Relaxed structures: P-4m2 HgCdTe2(001) [zincblende (100)] on P42/mnm MgF2(100)

4 cells of HgCdTe2(001) on 6 of MgF2(100), with [010] along [001]; the film is strained by −0.5% and −1.5% in the plane and +1.5% along its normal. The learned potential PET-MAD placed the film on the substrate, for up to three pairs of terminations. DFT then relaxed up to 6 Å on each side of the interface, with the rest of the substrate held and the rest of the film rigid, and the same atoms of each slab alone.

The interface (16 Cd, 96 F, 16 Hg, 48 Mg and 32 Te atoms), relaxed in r2SCAN+rVV10:
208
Lattice="9.08 0 0 0 9.1727 0 0 0 57.6" pbc="T T F"
F -0.001 1.638 6.914
F 3.026 1.638 6.914
F 6.052 1.638 6.914
F -0.001 6.224 6.914
F 3.026 6.224 6.914
F 6.052 6.224 6.914
Mg 1.513 2.237 7.896
Mg 4.539 2.237 7.896
Mg 7.566 2.237 7.896
Mg 1.513 6.823 7.896
Mg 4.539 6.823 7.896
Mg 7.566 6.823 7.896
F 0 3.308 8.743
F 3.026 3.308 8.743
F 6.053 3.308 8.743
F 0 7.894 8.743
F 3.026 7.894 8.743
F 6.053 7.894 8.743
F 1.513 0.953 9.355
F 4.539 0.953 9.355
F 7.566 0.953 9.355
F 1.513 5.539 9.355
F 4.539 5.539 9.355
F 7.566 5.539 9.355
Mg -0.001 0.003 10.233
Mg 3.026 0.003 10.233
Mg 6.053 0.003 10.233
Mg -0.001 4.589 10.233
Mg 3.026 4.589 10.233
Mg 6.053 4.589 10.233
F 1.513 3.659 11.122
F 4.54 3.659 11.122
F 7.566 3.659 11.122
F 1.513 8.246 11.122
F 4.54 8.246 11.122
F 7.566 8.246 11.122
F 0 1.375 11.643
F 3.027 1.375 11.643
F 6.053 1.375 11.643
F 0 5.961 11.643
F 3.027 5.961 11.643
F 6.053 5.961 11.643
Mg 1.513 2.293 12.543
Mg 4.54 2.293 12.543
Mg 7.567 2.293 12.543
Mg 1.513 6.88 12.543
Mg 4.54 6.88 12.543
Mg 7.567 6.88 12.543
F 0 3.198 13.448
F 3.027 3.198 13.448
F 6.053 3.198 13.448
F 0 7.784 13.448
F 3.027 7.784 13.448
F 6.053 7.784 13.448
F 1.513 0.905 13.932
F 4.54 0.905 13.932
F 7.567 0.905 13.932
F 1.513 5.491 13.932
F 4.54 5.491 13.932
F 7.567 5.491 13.932
Mg 0 0 14.836
Mg 3.027 0 14.836
Mg 6.053 0 14.836
Mg 0 4.586 14.836
Mg 3.027 4.586 14.836
Mg 6.053 4.586 14.836
F 1.513 3.682 15.741
F 4.54 3.682 15.741
F 7.567 3.682 15.741
F 1.513 8.268 15.741
F 4.54 8.268 15.741
F 7.567 8.268 15.741
F 0 1.388 16.225
F 3.027 1.388 16.225
F 6.053 1.388 16.225
F 0 5.975 16.225
F 3.027 5.975 16.225
F 6.053 5.975 16.225
Mg 1.513 2.293 17.13
Mg 4.54 2.293 17.13
Mg 7.567 2.293 17.13
Mg 1.513 6.88 17.13
Mg 4.54 6.88 17.13
Mg 7.567 6.88 17.13
F 0 3.198 18.035
F 3.027 3.198 18.035
F 6.053 3.198 18.035
F 0 7.784 18.035
F 3.027 7.784 18.035
F 6.053 7.784 18.035
F 1.513 0.905 18.518
F 4.54 0.905 18.518
F 7.567 0.905 18.518
F 1.513 5.491 18.518
F 4.54 5.491 18.518
F 7.567 5.491 18.518
Mg 0 0 19.423
Mg 3.027 0 19.423
Mg 6.053 0 19.423
Mg 0 4.586 19.423
Mg 3.027 4.586 19.423
Mg 6.053 4.586 19.423
F 1.514 3.659 20.309
F 4.545 3.656 20.317
F 7.561 3.662 20.32
F 1.512 8.246 20.308
F 4.546 8.249 20.319
F 7.562 8.242 20.317
F 3.031 1.352 20.863
F 6.055 1.364 20.866
F 9.073 1.359 20.861
F 3.033 5.945 20.861
F 6.052 5.95 20.866
F 9.075 5.938 20.863
Mg 1.51 2.303 21.729
Mg 4.55 2.294 21.747
Mg 1.515 6.89 21.729
Mg 7.557 6.88 21.749
Mg 7.559 2.311 21.755
Mg 4.548 6.897 21.753
F 3.038 3.255 22.567
F 6.044 3.264 22.644
F 9.078 3.276 22.576
F 6.064 7.85 22.643
F 9.068 7.841 22.571
F 3.028 7.863 22.57
F 1.506 1.034 23.229
F 7.56 1.021 23.24
F 1.519 5.62 23.227
F 4.546 5.608 23.237
F 4.538 1.028 23.276
F 7.569 5.615 23.279
Mg 3.021 4.531 24.003
Mg 0.006 9.117 24.01
Mg 3.013 9.13 24.047
Mg 0.013 4.545 24.054
Mg 6.063 4.549 24.136
Mg 6.04 9.133 24.135
F 1.528 3.768 24.895
F 1.504 8.348 24.892
F 7.614 3.774 24.992
F 4.489 8.357 24.984
F 4.492 3.942 25.061
F 7.611 8.537 25.071
Hg 8.303 1.642 26.985
Hg 3.707 6.226 26.99
Te 5.648 1.577 27.136
Te 6.364 6.163 27.135
Te 1.876 1.55 27.179
Te 1.051 6.136 27.176
Cd 1.477 3.868 28.835
Cd 6.001 3.895 28.807
Cd 1.449 8.454 28.835
Cd 6.011 8.483 28.807
Te 3.747 3.834 30.51
Te 8.269 3.795 30.504
Te 3.74 8.38 30.501
Te 8.262 8.419 30.512
Hg 3.735 1.519 32.147
Hg 8.275 1.519 32.147
Hg 3.735 6.106 32.147
Hg 8.275 6.106 32.147
Te 1.465 1.519 33.832
Te 6.005 1.519 33.832
Te 1.465 6.105 33.832
Te 6.005 6.105 33.832
Cd 1.464 3.812 35.473
Cd 6.004 3.812 35.473
Cd 1.464 8.398 35.473
Cd 6.004 8.398 35.473
Te 3.734 3.812 37.144
Te 8.274 3.812 37.144
Te 3.734 8.398 37.144
Te 8.274 8.398 37.144
Hg 3.735 1.519 38.802
Hg 8.275 1.519 38.802
Hg 3.735 6.106 38.802
Hg 8.275 6.106 38.802
Te 1.465 1.519 40.486
Te 6.005 1.519 40.486
Te 1.465 6.105 40.486
Te 6.005 6.105 40.486
Cd 1.464 3.812 42.128
Cd 6.004 3.812 42.128
Cd 1.464 8.398 42.128
Cd 6.004 8.398 42.128
Te 3.734 3.812 43.799
Te 8.274 3.812 43.799
Te 3.734 8.398 43.799
Te 8.274 8.398 43.799
Hg 3.735 1.519 45.456
Hg 8.275 1.519 45.456
Hg 3.735 6.106 45.456
Hg 8.275 6.106 45.456
Te 1.476 1.506 47.139
Te 5.992 1.508 47.14
Te 1.452 6.094 47.14
Te 6.016 6.092 47.139
Cd 1.461 3.799 48.783
Cd 6.008 3.799 48.785
Cd 1.468 8.385 48.785
Cd 6.001 8.386 48.783
Te 8.274 3.469 50.52
Te 3.733 4.149 50.508
Te 3.734 8.055 50.52
Te 8.273 8.735 50.508
Hg 3.733 1.517 50.629
Hg 8.273 6.103 50.629

The strained slab of P-4m2 HgCdTe2(001) [zincblende (100)] alone (16 Cd, 16 Hg and 32 Te atoms), relaxed in r2SCAN+rVV10:
64
Lattice="9.08 0 0 0 9.1727 0 0 0 38.4" pbc="T T F"
Hg 8.272 1.532 7.385
Hg 3.732 6.119 7.384
Te 1.836 1.535 7.511
Te 5.627 1.535 7.512
Te 1.087 6.121 7.512
Te 6.376 6.121 7.511
Cd 1.462 3.829 9.21
Cd 6.002 3.829 9.211
Cd 1.462 8.415 9.211
Cd 6.002 8.415 9.21
Te 3.732 3.843 10.893
Te 8.272 3.808 10.893
Te 3.732 8.394 10.893
Te 8.272 8.43 10.893
Hg 3.731 1.532 12.538
Hg 8.271 1.532 12.538
Hg 3.731 6.119 12.538
Hg 8.271 6.119 12.538
Te 1.461 1.531 14.222
Te 6.001 1.531 14.222
Te 1.461 6.118 14.222
Te 6.001 6.118 14.222
Cd 1.461 3.825 15.864
Cd 6.001 3.825 15.864
Cd 1.461 8.411 15.864
Cd 6.001 8.411 15.864
Te 3.731 3.825 17.535
Te 8.271 3.825 17.535
Te 3.731 8.411 17.535
Te 8.271 8.411 17.535
Hg 3.731 1.532 19.193
Hg 8.271 1.532 19.193
Hg 3.731 6.119 19.193
Hg 8.271 6.119 19.193
Te 1.461 1.531 20.877
Te 6.001 1.531 20.877
Te 1.461 6.118 20.877
Te 6.001 6.118 20.877
Cd 1.461 3.825 22.518
Cd 6.001 3.825 22.518
Cd 1.461 8.411 22.518
Cd 6.001 8.411 22.518
Te 3.731 3.825 24.189
Te 8.271 3.825 24.189
Te 3.731 8.411 24.189
Te 8.271 8.411 24.189
Hg 3.731 1.532 25.847
Hg 8.271 1.532 25.847
Hg 3.731 6.119 25.847
Hg 8.271 6.119 25.847
Te 1.472 1.519 27.53
Te 5.988 1.521 27.531
Te 1.448 6.107 27.531
Te 6.012 6.105 27.53
Cd 1.457 3.812 29.174
Cd 6.004 3.812 29.176
Cd 1.464 8.398 29.176
Cd 5.997 8.398 29.174
Te 8.27 3.482 30.911
Te 3.729 4.162 30.899
Te 3.73 8.068 30.911
Te 8.269 8.748 30.899
Hg 3.729 1.53 31.02
Hg 8.269 6.116 31.02
